Relaxed structures from a DFT study of Al on Si's site at the C core of the basal 90° Shockley partial in SiC (P63mc)

They can include metastable forms and reference structures, such as a clean host or a free molecule. Learned potentials proposed many of the starting structures, and made any amorphous part.

The defect in the dipole's cell (AlC448Si447, charge -1), relaxed in r2SCAN:
896
Lattice="19.5527 -20.1928 -1.5565 17.7566 20.1928 1.5522 0 0 12.3107" pbc="T T T"
Si 8.991 -2.389 -0.182
C 8.889 -5.508 -0.065
C 17.579 -17.965 -0.014
Si 19.371 -17.342 -0.009
C 19.455 -15.449 -0.011
Si 15.939 -14.795 -0.011
Si 21.244 -14.824 -0.011
C 15.97 -12.906 -0.011
C 21.284 -12.921 -0.013
Si 14.206 -12.274 -0.012
Si 19.512 -12.288 -0.012
Si 24.854 -12.31 -0.019
C 14.205 -10.403 -0.013
C 19.521 -10.396 -0.011
C 24.866 -10.397 -0.014
Si 12.429 -9.788 -0.015
Si 17.742 -9.765 -0.011
Si 23.084 -9.755 -0.012
Si 28.433 -9.76 -0.015
C 12.413 -7.918 -0.021
C 17.722 -7.874 -0.01
C 23.077 -7.844 -0.009
C 28.442 -7.83 -0.008
Si 8.885 -7.35 -0.037
Si 14.172 -7.282 -0.011
Si 19.489 -7.24 -0.009
Si 24.858 -7.198 -0.008
Si 30.235 -7.205 -0.017
C 14.136 -5.416 -0.004
C 19.438 -5.351 -0.007
C 24.83 -5.286 -0.003
C 30.261 -5.288 -0.021
Si 10.646 -4.871 -0.013
Si 5.411 -4.811 -0.023
Si 15.874 -4.746 -0.004
Si 21.201 -4.706 -0.009
Si 32.082 -4.689 -0.011
Si 26.619 -4.618 0.031
C 5.487 -2.926 -0.021
C 15.791 -2.856 0.012
C 21.088 -2.811 -0.011
C 32.163 -2.784 -0.017
Si 13.992 -2.266 -0.007
Si 3.79 -2.238 0.009
Si 19.265 -2.199 -0.005
Si 24.641 -2.116 0.012
Si 30.375 -2.108 -0.029
C 13.78 -0.367 0.028
C 19.055 -0.313 -0.002
C 36.01 -0.304 -0.006
C 10.627 -3.073 0.058
C 26.564 -2.684 0.092
C 4.051 -0.345 0.07
Si 5.933 0.241 0.121
Si 11.979 0.237 0.063
Si 27.169 0.537 0.372
Si 9.401 0.204 1.198
C 8.055 -3.026 1.364
Si 25.078 0.534 1.404
C 8.967 2.103 1.417
C 20.231 -17.98 1.533
C 22.119 -15.465 1.529
C 16.806 -15.433 1.527
Si 23.921 -14.851 1.522
Si 18.585 -14.808 1.527
C 13.326 -12.884 1.528
C 18.624 -12.913 1.527
C 23.954 -12.938 1.521
Si 16.857 -12.281 1.526
Si 22.179 -12.295 1.525
C 11.55 -10.412 1.526
C 16.861 -10.4 1.527
C 22.191 -10.394 1.527
C 27.54 -10.406 1.523
Si 9.774 -9.806 1.523
Si 15.084 -9.777 1.527
Si 20.408 -9.761 1.528
Si 25.761 -9.754 1.525
C 9.766 -7.944 1.51
C 15.065 -7.898 1.527
C 20.392 -7.862 1.529
C 25.762 -7.831 1.53
Si 11.532 -7.324 1.525
Si 16.824 -7.256 1.529
Si 22.167 -7.225 1.53
Si 27.549 -7.187 1.535
C 6.255 -5.457 1.515
C 11.514 -5.472 1.532
C 16.776 -5.373 1.533
C 22.12 -5.331 1.532
C 27.557 -5.267 1.547
Si 8.031 -4.872 1.453
Si 13.242 -4.786 1.527
Si 18.527 -4.726 1.533
Si 23.892 -4.676 1.534
Si 29.385 -4.656 1.533
C 2.886 -2.871 1.54
C 13.172 -2.897 1.544
C 18.42 -2.833 1.538
C 23.777 -2.782 1.536
C 29.455 -2.759 1.533
Si 6.368 -2.358 1.527
Si 11.39 -2.316 1.521
Si 16.615 -2.217 1.545
Si 21.938 -2.175 1.533
Si 33.117 -2.173 1.527
C 21.692 -0.293 1.531
C 33.36 -0.281 1.5
Si 19.891 0.328 1.54
Si 35.161 0.336 1.524
Si 29.926 0.394 1.524
C 19.724 2.221 1.542
Si 5.184 2.796 1.544
Si 10.755 2.763 1.519
Si 16.152 2.82 1.547
Si 21.467 2.865 1.54
Si 31.858 2.894 1.544
C 5.248 4.699 1.535
C 10.687 4.668 1.534
C 16.068 4.713 1.543
C 21.396 4.749 1.545
C 31.921 4.779 1.543
Si 7.058 5.308 1.509
Si 12.469 5.317 1.54
Si 17.837 5.355 1.543
Si 28.426 5.458 1.548
C 7.077 7.232 1.527
C 12.444 7.23 1.541
C 17.799 7.251 1.543
C 23.119 7.282 1.547
C 28.426 7.321 1.542
Si 10.655 7.855 1.538
Si 16.013 7.87 1.543
Si 21.342 7.887 1.544
Si 26.651 7.916 1.547
C 10.658 9.775 1.542
C 16.008 9.766 1.544
C 21.329 9.765 1.542
C 26.644 9.775 1.537
Si 14.23 10.402 1.544
Si 19.559 10.396 1.543
Si 24.868 10.384 1.539
C 24.866 12.249 1.534
C 14.252 12.31 1.547
C 19.572 12.287 1.544
Si 16.041 12.93 1.546
Si 21.349 12.899 1.541
C 16.096 14.824 1.549
C 21.389 14.78 1.542
Si 17.893 15.45 1.549
Si 27.661 -2.093 1.608
C 11.151 -0.415 1.592
C 1.342 -0.317 1.55
C 16.392 -0.33 1.56
Si 3.152 0.302 1.567
Si 14.564 0.281 1.579
C 3.352 2.195 1.55
C 14.383 2.18 1.552
C 30.083 2.287 1.558
C 24.91 2.386 1.552
Si 26.662 2.991 1.602
C 26.665 4.845 1.574
Si 23.146 5.404 1.551
C 18.003 17.346 1.554
Si 16.256 17.994 1.552
C 28.156 -0.24 1.738
C 6.74 -0.521 1.757
C 8.272 -0.524 2.469
Si 8.808 -2.36 2.9
Si 8.886 -7.336 3.043
C 8.88 -5.479 3.017
Si 10.622 -4.826 3.046
Si 24.683 -2.12 3.045
C 24.41 -0.237 3.001
C 30.82 -0.249 3.015
Si 22.552 0.36 3.049
Si 7.945 2.72 2.971
C 7.953 4.645 3.028
C 17.574 -17.965 3.065
Si 19.367 -17.341 3.069
C 19.452 -15.448 3.067
Si 15.95 -14.782 3.067
Si 21.242 -14.823 3.066
C 15.977 -12.899 3.067
C 21.282 -12.92 3.064
Si 14.208 -12.277 3.068
Si 19.511 -12.288 3.066
Si 24.855 -12.311 3.058
C 14.208 -10.407 3.067
C 19.521 -10.396 3.067
C 24.867 -10.398 3.064
Si 12.433 -9.795 3.064
Si 17.741 -9.767 3.067
Si 23.085 -9.756 3.066
Si 28.433 -9.759 3.065
C 12.42 -7.931 3.059
C 17.722 -7.876 3.068
C 23.077 -7.845 3.068
C 28.442 -7.83 3.074
Si 14.174 -7.283 3.063
Si 19.489 -7.241 3.069
Si 24.859 -7.199 3.069
Si 30.235 -7.206 3.076
C 14.136 -5.408 3.065
C 19.437 -5.353 3.071
C 24.833 -5.289 3.069
C 30.263 -5.288 3.084
Si 5.41 -4.817 3.063
Si 15.874 -4.746 3.071
Si 21.2 -4.708 3.071
Si 32.088 -4.697 3.074
Si 26.622 -4.621 3.076
C 5.488 -2.94 3.073
C 10.576 -2.932 3.064
C 15.775 -2.853 3.08
C 21.084 -2.816 3.072
C 32.183 -2.802 3.078
C 26.573 -2.688 3.079
Si 3.782 -2.248 3.08
Si 13.979 -2.249 3.082
Si 19.265 -2.199 3.076
Si 30.413 -2.112 3.07
C 13.699 -0.365 3.14
C 3.969 -0.349 3.11
C 19.047 -0.315 3.074
C 35.999 -0.302 3.075
Si 5.766 0.24 3.146
Si 0.503 0.321 3.093
Si 17.244 0.311 3.086
Si 32.563 0.36 3.052
C 6.067 2.133 3.067
C 11.662 2.124 3.089
C 17.071 2.206 3.083
C 22.354 2.246 3.081
C 32.71 2.254 3.076
C 27.526 2.376 3.149
Si 2.488 2.83 3.092
Si 13.452 2.781 3.091
Si 18.823 2.843 3.079
Si 24.07 2.929 3.101
Si 34.485 2.87 3.076
Si 29.276 2.998 3.093
C 13.377 4.683 3.081
C 18.741 4.731 3.081
C 24.031 4.8 3.101
C 29.3 4.85 3.083
Si 9.759 5.282 3.066
Si 15.156 5.335 3.083
Si 20.5 5.373 3.083
Si 25.782 5.445 3.107
Si 31.07 5.436 3.082
C 9.758 7.212 3.076
C 15.122 7.24 3.082
C 20.463 7.262 3.082
C 25.77 7.31 3.09
Si 7.978 7.864 3.07
Si 13.333 7.861 3.082
Si 18.683 7.878 3.082
Si 23.994 7.904 3.086
Si 29.31 7.919 3.082
C 13.332 9.769 3.083
C 18.673 9.765 3.082
C 23.984 9.769 3.079
Si 11.554 10.42 3.082
Si 16.899 10.399 3.083
Si 22.212 10.391 3.08
C 11.569 12.345 3.085
C 16.919 12.298 3.084
C 22.217 12.27 3.08
Si 18.701 12.918 3.084
Si 23.992 12.87 3.072
Si 13.367 12.951 3.084
C 18.753 14.808 3.086
C 13.412 14.852 3.085
Si 20.54 15.428 3.083
Si 15.222 15.467 3.087
C 15.327 17.366 3.088
Si 18.911 17.979 3.094
Si 11.816 0.219 3.184
Si 27.875 0.564 3.444
Si 8.339 0.211 4.29
C 8.053 -3.006 4.491
Si 29.969 0.54 4.473
C 8.795 2.083 4.503
C 20.229 -17.978 4.607
Si 22.038 -17.359 4.61
C 22.119 -15.464 4.603
C 16.804 -15.435 4.606
Si 18.584 -14.81 4.607
Si 23.92 -14.849 4.597
C 13.323 -12.892 4.607
C 18.623 -12.914 4.606
C 23.953 -12.937 4.597
Si 16.857 -12.281 4.607
Si 22.179 -12.295 4.602
C 11.55 -10.413 4.603
C 16.86 -10.399 4.606
C 22.191 -10.394 4.605
C 27.539 -10.408 4.6
Si 9.774 -9.807 4.598
Si 15.084 -9.774 4.605
Si 20.409 -9.761 4.606
Si 25.761 -9.753 4.603
C 9.767 -7.946 4.582
C 15.064 -7.893 4.604
C 20.394 -7.861 4.607
C 25.761 -7.829 4.608
Si 11.531 -7.321 4.588
Si 16.824 -7.255 4.606
Si 22.17 -7.223 4.607
Si 27.544 -7.178 4.613
C 6.257 -5.462 4.596
C 11.509 -5.46 4.58
C 16.774 -5.372 4.609
C 22.128 -5.325 4.609
C 27.535 -5.243 4.626
Si 8.023 -4.866 4.553
Si 13.249 -4.797 4.603
Si 18.526 -4.726 4.61
Si 23.904 -4.669 4.607
Si 29.339 -4.605 4.609
C 2.884 -2.865 4.619
C 13.184 -2.917 4.613
C 18.414 -2.834 4.613
C 23.812 -2.766 4.599
C 29.338 -2.63 4.605
Si 11.414 -2.362 4.622
Si 6.374 -2.3 4.607
Si 16.61 -2.218 4.617
Si 21.951 -2.173 4.603
Si 33.128 -2.174 4.609
C 1.357 -0.317 4.64
C 16.405 -0.33 4.625
C 21.694 -0.293 4.58
C 33.36 -0.282 4.607
Si 14.591 0.285 4.641
Si 19.89 0.328 4.602
Si 35.159 0.337 4.617
Si 25.118 0.387 4.6
C 3.366 2.19 4.634
C 14.398 2.181 4.625
C 19.72 2.221 4.617
C 24.958 2.284 4.633
C 30.141 2.389 4.621
Si 10.684 2.683 4.601
Si 5.203 2.782 4.628
Si 16.16 2.823 4.622
Si 21.461 2.865 4.618
Si 31.891 2.936 4.617
C 10.654 4.623 4.611
C 5.255 4.689 4.616
C 16.072 4.715 4.62
C 21.393 4.751 4.621
C 26.662 4.832 4.649
C 31.941 4.807 4.619
Si 7.064 5.295 4.588
Si 12.452 5.295 4.617
Si 17.84 5.356 4.62
Si 23.14 5.416 4.627
Si 28.426 5.447 4.631
C 7.08 7.224 4.605
C 12.436 7.218 4.618
C 17.8 7.252 4.621
C 23.115 7.29 4.624
C 28.426 7.314 4.623
Si 10.653 7.856 4.615
Si 16.014 7.87 4.62
Si 21.34 7.89 4.622
Si 26.652 7.915 4.626
C 10.658 9.775 4.619
C 16.008 9.766 4.621
C 21.328 9.767 4.62
C 26.644 9.773 4.615
Si 14.23 10.405 4.621
Si 19.558 10.397 4.621
Si 24.87 10.386 4.616
C 14.251 12.312 4.623
C 19.571 12.286 4.622
C 24.868 12.255 4.611
Si 16.041 12.93 4.623
Si 21.348 12.898 4.619
C 16.095 14.825 4.625
C 21.387 14.779 4.621
Si 17.892 15.451 4.626
C 18.001 17.349 4.631
Si 16.252 17.995 4.629
Si 27.38 -2.064 4.674
C 6.59 -0.402 4.687
Si 3.179 0.298 4.666
Si 26.668 2.972 4.676
C 11.025 -0.53 4.835
C 26.893 -0.233 4.799
C 9.481 -0.555 5.51
Si 8.974 -2.39 5.965
C 17.579 -17.965 6.141
Si 19.37 -17.342 6.146
C 19.455 -15.449 6.145
Si 15.939 -14.795 6.144
Si 21.244 -14.824 6.144
C 15.97 -12.906 6.144
C 21.284 -12.921 6.142
Si 14.206 -12.275 6.143
Si 19.512 -12.288 6.144
Si 24.854 -12.31 6.136
C 14.205 -10.404 6.142
C 19.521 -10.396 6.144
C 24.866 -10.397 6.142
Si 12.429 -9.79 6.141
Si 17.742 -9.765 6.144
Si 23.084 -9.755 6.144
Si 28.433 -9.76 6.14
C 12.413 -7.92 6.135
C 17.723 -7.874 6.145
C 23.077 -7.845 6.146
C 28.442 -7.83 6.147
Si 8.886 -7.35 6.119
Si 14.171 -7.281 6.143
Si 19.49 -7.241 6.146
Si 24.858 -7.198 6.147
Si 30.235 -7.205 6.139
C 8.89 -5.504 6.09
C 14.132 -5.407 6.145
C 19.439 -5.351 6.147
C 30.261 -5.288 6.135
Si 10.648 -4.884 6.134
Si 5.409 -4.811 6.132
Si 15.874 -4.748 6.149
Si 21.202 -4.706 6.146
Si 32.082 -4.689 6.144
C 10.653 -3.056 6.129
C 5.48 -2.926 6.131
C 21.09 -2.811 6.144
C 32.163 -2.784 6.139
Si 19.268 -2.198 6.149
Si 30.375 -2.108 6.127
C 24.233 -0.262 6.104
C 36.01 -0.304 6.149
C 30.642 -0.217 6.079
Si 22.488 0.35 6.13
Si 32.496 0.371 6.125
C 11.689 2.124 6.142
Si 7.955 2.721 6.092
C 7.957 4.647 6.126
Si 9.759 5.283 6.146
Si 7.978 7.864 6.147
C 24.83 -5.286 6.153
Si 26.619 -4.618 6.187
C 15.777 -2.857 6.155
C 26.565 -2.684 6.247
Si 13.986 -2.256 6.162
Si 3.785 -2.238 6.163
Si 24.642 -2.116 6.168
C 13.784 -0.366 6.184
C 4.05 -0.345 6.225
C 19.056 -0.312 6.153
Si 11.987 0.227 6.231
Si 0.499 0.322 6.167
Si 17.237 0.31 6.167
C 6.098 2.141 6.183
C 17.068 2.205 6.163
C 22.345 2.246 6.152
C 32.698 2.256 6.155
C 27.514 2.353 6.227
Si 13.464 2.792 6.155
Si 18.823 2.84 6.159
Si 24.064 2.933 6.155
Si 29.268 2.946 6.176
Si 34.481 2.867 6.158
C 13.382 4.689 6.156
C 18.741 4.729 6.16
C 24.028 4.802 6.159
C 29.293 4.818 6.169
Si 15.159 5.337 6.158
Si 20.5 5.372 6.161
Si 25.782 5.442 6.181
Si 31.063 5.424 6.16
C 9.758 7.214 6.152
C 15.124 7.241 6.158
C 20.463 7.261 6.161
C 25.77 7.308 6.167
Si 13.334 7.859 6.156
Si 18.683 7.878 6.16
Si 23.994 7.904 6.163
Si 29.31 7.92 6.159
C 13.334 9.766 6.158
C 18.672 9.765 6.16
C 23.984 9.769 6.157
Si 11.556 10.415 6.159
Si 16.899 10.399 6.16
Si 22.212 10.391 6.158
C 11.575 12.333 6.163
C 16.918 12.298 6.162
C 22.217 12.269 6.157
Si 13.37 12.948 6.164
Si 18.7 12.919 6.161
Si 23.993 12.867 6.152
C 13.418 14.848 6.167
C 18.752 14.809 6.163
Si 20.539 15.43 6.162
Si 15.225 15.466 6.166
C 15.334 17.364 6.169
Si 18.91 17.98 6.174
Si 5.932 0.242 6.278
Si 27.169 0.537 6.527
Si 9.406 0.199 7.357
C 8.051 -3.028 7.502
Si 8.029 -4.874 7.611
Si 25.078 0.534 7.56
C 8.968 2.097 7.568
C 20.231 -17.98 7.688
C 22.119 -15.466 7.684
C 16.806 -15.433 7.682
Si 23.921 -14.851 7.677
Si 18.585 -14.808 7.682
C 13.326 -12.884 7.683
C 18.623 -12.913 7.682
C 23.954 -12.938 7.677
Si 16.857 -12.281 7.682
Si 22.179 -12.295 7.681
C 11.55 -10.412 7.681
C 16.861 -10.4 7.682
C 22.191 -10.394 7.682
C 27.54 -10.407 7.678
Si 9.773 -9.806 7.678
Si 15.084 -9.776 7.681
Si 20.408 -9.762 7.683
Si 25.761 -9.754 7.681
C 9.765 -7.945 7.665
C 15.065 -7.897 7.679
C 20.392 -7.862 7.685
C 25.763 -7.831 7.685
Si 11.531 -7.323 7.68
Si 16.824 -7.256 7.683
Si 22.167 -7.225 7.685
Si 27.549 -7.188 7.69
C 6.254 -5.458 7.669
C 11.511 -5.47 7.679
C 16.776 -5.373 7.685
C 22.12 -5.331 7.687
C 27.557 -5.267 7.702
Si 13.241 -4.787 7.686
Si 18.527 -4.725 7.686
Si 23.892 -4.676 7.689
Si 29.385 -4.656 7.688
C 2.886 -2.871 7.696
C 13.169 -2.898 7.696
C 18.42 -2.833 7.686
C 23.777 -2.782 7.691
C 29.455 -2.759 7.689
Si 6.365 -2.358 7.675
Si 11.386 -2.319 7.675
Si 16.615 -2.217 7.694
Si 21.938 -2.175 7.689
Si 33.117 -2.173 7.682
C 11.152 -0.418 7.748
C 1.342 -0.317 7.705
C 16.391 -0.33 7.713
C 21.692 -0.293 7.686
C 33.36 -0.281 7.656
Si 3.151 0.302 7.722
Si 14.561 0.279 7.745
Si 19.891 0.328 7.696
Si 35.161 0.336 7.679
Si 29.926 0.394 7.68
C 3.352 2.195 7.706
C 14.382 2.178 7.706
C 19.724 2.221 7.698
C 30.083 2.287 7.714
C 24.911 2.386 7.707
Si 5.183 2.796 7.699
Si 10.755 2.758 7.673
Si 16.15 2.819 7.702
Si 21.467 2.865 7.696
Si 31.858 2.893 7.699
C 5.248 4.699 7.691
C 10.687 4.664 7.686
C 16.068 4.713 7.698
C 21.396 4.749 7.7
C 26.665 4.845 7.729
C 31.921 4.778 7.698
Si 7.058 5.308 7.664
Si 12.469 5.315 7.696
Si 17.837 5.354 7.698
Si 23.146 5.404 7.706
Si 28.426 5.458 7.703
C 7.077 7.232 7.682
C 12.444 7.229 7.696
C 17.798 7.251 7.698
C 23.119 7.282 7.702
C 28.426 7.321 7.698
Si 10.655 7.854 7.694
Si 16.013 7.87 7.699
Si 21.342 7.887 7.699
Si 26.651 7.916 7.703
C 10.658 9.774 7.697
C 16.007 9.765 7.699
C 21.329 9.765 7.697
C 26.644 9.775 7.693
Si 14.23 10.402 7.699
Si 19.559 10.396 7.698
Si 24.869 10.384 7.695
C 14.252 12.309 7.702
C 19.572 12.287 7.699
C 24.866 12.25 7.689
Si 16.041 12.929 7.702
Si 21.348 12.899 7.696
C 16.095 14.824 7.704
C 21.388 14.78 7.697
Si 17.892 15.45 7.704
C 18.002 17.346 7.71
Si 16.256 17.994 7.707
Si 27.661 -2.093 7.763
Si 26.662 2.991 7.758
C 6.739 -0.522 7.91
C 28.156 -0.24 7.893
C 8.272 -0.53 8.623
Si 8.812 -2.37 9.044
C 10.538 -2.962 9.135
Si 7.945 2.717 9.128
C 17.574 -17.965 9.221
Si 19.367 -17.341 9.224
C 19.452 -15.448 9.222
Si 15.949 -14.782 9.222
Si 21.242 -14.823 9.221
C 15.977 -12.898 9.222
C 21.282 -12.92 9.22
Si 14.208 -12.276 9.223
Si 19.511 -12.288 9.221
Si 24.856 -12.312 9.214
C 14.207 -10.406 9.221
C 19.52 -10.396 9.222
C 24.867 -10.398 9.219
Si 12.432 -9.792 9.22
Si 17.741 -9.766 9.222
Si 23.085 -9.756 9.221
Si 28.433 -9.76 9.22
C 12.419 -7.928 9.214
C 17.721 -7.875 9.223
C 23.077 -7.845 9.224
C 28.442 -7.83 9.23
Si 8.883 -7.337 9.2
Si 14.174 -7.283 9.216
Si 19.488 -7.241 9.224
Si 24.859 -7.199 9.224
Si 30.235 -7.206 9.231
C 8.875 -5.485 9.172
C 14.138 -5.416 9.214
C 19.436 -5.352 9.226
C 24.833 -5.289 9.225
C 30.263 -5.288 9.24
Si 5.412 -4.817 9.219
Si 10.615 -4.815 9.196
Si 15.873 -4.744 9.223
Si 21.199 -4.708 9.226
Si 32.088 -4.697 9.23
Si 26.622 -4.621 9.231
C 5.493 -2.94 9.226
C 15.787 -2.853 9.222
C 21.082 -2.816 9.226
C 32.183 -2.802 9.234
C 26.572 -2.688 9.234
Si 3.786 -2.248 9.235
Si 19.262 -2.2 9.229
Si 24.682 -2.12 9.2
Si 30.413 -2.112 9.225
C 19.045 -0.315 9.228
C 35.999 -0.302 9.23
C 24.41 -0.237 9.157
C 30.82 -0.249 9.17
Si 0.504 0.321 9.248
Si 17.242 0.308 9.242
Si 22.552 0.36 9.205
Si 32.563 0.36 9.207
C 6.067 2.132 9.222
C 11.664 2.13 9.236
C 17.069 2.204 9.238
C 22.354 2.246 9.237
C 32.71 2.254 9.232
Si 2.488 2.83 9.248
Si 13.449 2.781 9.245
Si 18.822 2.842 9.235
Si 34.485 2.87 9.232
Si 29.276 2.998 9.248
C 7.954 4.644 9.182
C 13.378 4.684 9.237
C 18.741 4.73 9.236
C 29.3 4.85 9.238
Si 9.76 5.279 9.222
Si 15.156 5.335 9.238
Si 20.499 5.373 9.238
Si 31.07 5.436 9.237
C 9.758 7.211 9.231
C 15.123 7.24 9.238
C 20.463 7.262 9.238
C 25.77 7.31 9.246
Si 7.979 7.863 9.225
Si 13.333 7.86 9.238
Si 18.683 7.878 9.237
Si 23.994 7.904 9.241
Si 29.31 7.919 9.237
C 13.332 9.769 9.238
C 18.673 9.765 9.237
C 23.984 9.769 9.234
Si 11.554 10.419 9.237
Si 16.899 10.399 9.238
Si 22.212 10.391 9.236
C 11.569 12.344 9.241
C 16.919 12.298 9.239
C 22.216 12.27 9.234
Si 18.701 12.918 9.239
Si 23.992 12.869 9.228
Si 13.367 12.951 9.239
C 18.753 14.808 9.241
C 13.412 14.852 9.241
Si 20.54 15.428 9.239
Si 15.222 15.467 9.242
C 15.327 17.366 9.244
Si 18.911 17.979 9.249
Si 13.983 -2.26 9.252
C 13.691 -0.368 9.299
C 3.969 -0.349 9.264
Si 5.765 0.239 9.3
C 27.526 2.376 9.304
Si 24.07 2.929 9.257
C 24.03 4.8 9.256
Si 25.782 5.445 9.262
Si 11.791 0.216 9.364
Si 27.875 0.564 9.599
Si 8.337 0.21 10.45
C 8.06 -3.005 10.649
Si 29.969 0.54 10.628
C 9.767 -7.946 10.738
Si 11.529 -7.309 10.743
C 11.51 -5.45 10.735
Si 8.027 -4.865 10.71
C 21.693 -0.293 10.736
C 8.795 2.085 10.659
Si 7.065 5.294 10.744
C 20.23 -17.978 10.762
Si 22.038 -17.36 10.765
C 22.119 -15.464 10.759
C 16.804 -15.435 10.761
Si 18.584 -14.81 10.762
Si 23.92 -14.85 10.752
C 13.323 -12.891 10.762
C 18.623 -12.914 10.761
C 23.953 -12.937 10.752
Si 16.857 -12.281 10.762
Si 22.179 -12.295 10.758
C 11.55 -10.413 10.758
C 16.86 -10.399 10.762
C 22.191 -10.394 10.76
C 27.539 -10.408 10.755
Si 9.775 -9.805 10.753
Si 15.084 -9.774 10.76
Si 20.409 -9.76 10.761
Si 25.761 -9.753 10.759
C 15.063 -7.894 10.759
C 20.394 -7.86 10.762
C 25.761 -7.829 10.763
Si 16.822 -7.254 10.761
Si 22.169 -7.222 10.763
Si 27.544 -7.178 10.769
C 6.257 -5.462 10.751
C 16.773 -5.371 10.764
C 22.127 -5.325 10.764
C 27.535 -5.243 10.781
Si 13.26 -4.79 10.759
Si 18.524 -4.726 10.765
Si 23.903 -4.669 10.762
Si 29.339 -4.605 10.765
C 13.272 -2.953 10.771
C 2.888 -2.865 10.775
C 18.415 -2.834 10.768
C 23.811 -2.766 10.755
C 29.337 -2.63 10.761
Al 11.427 -2.357 10.766
Si 6.383 -2.3 10.762
Si 16.608 -2.221 10.772
Si 21.949 -2.173 10.758
Si 33.128 -2.174 10.764
Si 27.38 -2.064 10.829
C 6.586 -0.403 10.84
C 1.358 -0.317 10.796
C 16.403 -0.332 10.78
C 33.36 -0.282 10.762
Si 3.18 0.297 10.821
Si 14.585 0.282 10.797
Si 19.889 0.327 10.758
Si 35.159 0.337 10.772
Si 25.117 0.387 10.756
C 3.367 2.189 10.789
C 14.395 2.182 10.78
C 19.719 2.22 10.772
C 24.958 2.284 10.788
C 30.141 2.389 10.777
Si 10.688 2.677 10.757
Si 5.204 2.781 10.783
Si 16.156 2.822 10.777
Si 21.46 2.864 10.773
Si 31.891 2.936 10.773
Si 26.668 2.972 10.831
C 10.655 4.622 10.767
C 5.256 4.688 10.771
C 16.072 4.715 10.776
C 21.393 4.75 10.776
C 26.662 4.832 10.804
C 31.941 4.807 10.774
Si 12.452 5.295 10.772
Si 17.839 5.355 10.776
Si 23.14 5.416 10.782
Si 28.426 5.447 10.787
C 7.08 7.224 10.76
C 12.436 7.218 10.774
C 17.8 7.252 10.776
C 23.115 7.29 10.779
C 28.426 7.314 10.778
Si 10.653 7.855 10.77
Si 16.015 7.871 10.775
Si 21.34 7.89 10.777
Si 26.652 7.915 10.781
C 10.658 9.775 10.774
C 16.008 9.766 10.776
C 21.328 9.767 10.775
C 26.644 9.773 10.771
Si 14.23 10.405 10.776
Si 19.558 10.397 10.776
Si 24.869 10.385 10.772
C 14.251 12.312 10.778
C 19.571 12.286 10.777
C 24.866 12.252 10.766
Si 16.041 12.93 10.778
Si 21.348 12.898 10.775
C 16.095 14.825 10.78
C 21.388 14.779 10.776
Si 17.892 15.451 10.781
C 18.002 17.349 10.787
Si 16.253 17.995 10.785
C 10.99 -0.443 10.991
C 26.893 -0.233 10.955
C 9.471 -0.539 11.676
C 30.642 -0.217 12.235
Si 7.956 2.722 12.246
C 24.233 -0.262 12.259
Si 0.499 0.322 12.322
Si 17.236 0.308 12.321
Si 22.488 0.35 12.285
Si 32.496 0.371 12.28
C 6.099 2.141 12.339
C 11.694 2.143 12.311
C 17.067 2.204 12.318
C 22.345 2.245 12.307
C 32.698 2.256 12.31
Si 13.464 2.798 12.312
Si 18.822 2.839 12.314
Si 24.064 2.933 12.31
Si 29.268 2.946 12.331
Si 34.481 2.868 12.313
C 7.957 4.648 12.282
C 13.385 4.695 12.312
C 18.741 4.729 12.315
C 24.028 4.802 12.314
C 29.293 4.818 12.324
Si 9.761 5.283 12.3
Si 15.16 5.34 12.312
Si 20.5 5.372 12.316
Si 25.782 5.442 12.336
Si 31.063 5.425 12.315
C 9.759 7.214 12.308
C 15.125 7.243 12.314
C 20.463 7.261 12.316
C 25.769 7.308 12.322
Si 7.979 7.863 12.302
Si 13.335 7.86 12.311
Si 18.683 7.878 12.315
Si 23.994 7.903 12.318
Si 29.31 7.921 12.315
C 13.334 9.767 12.314
C 18.672 9.765 12.315
C 23.984 9.768 12.312
Si 11.556 10.415 12.314
Si 16.899 10.399 12.316
Si 22.212 10.391 12.313
C 11.575 12.333 12.318
C 16.919 12.298 12.317
C 22.217 12.269 12.312
Si 13.37 12.948 12.319
Si 18.701 12.919 12.316
Si 23.993 12.867 12.307
C 13.418 14.848 12.323
C 18.753 14.809 12.319
Si 20.541 15.43 12.317
Si 15.225 15.466 12.321
C 15.334 17.364 12.324
Si 18.913 17.98 12.329
C 27.514 2.353 12.383
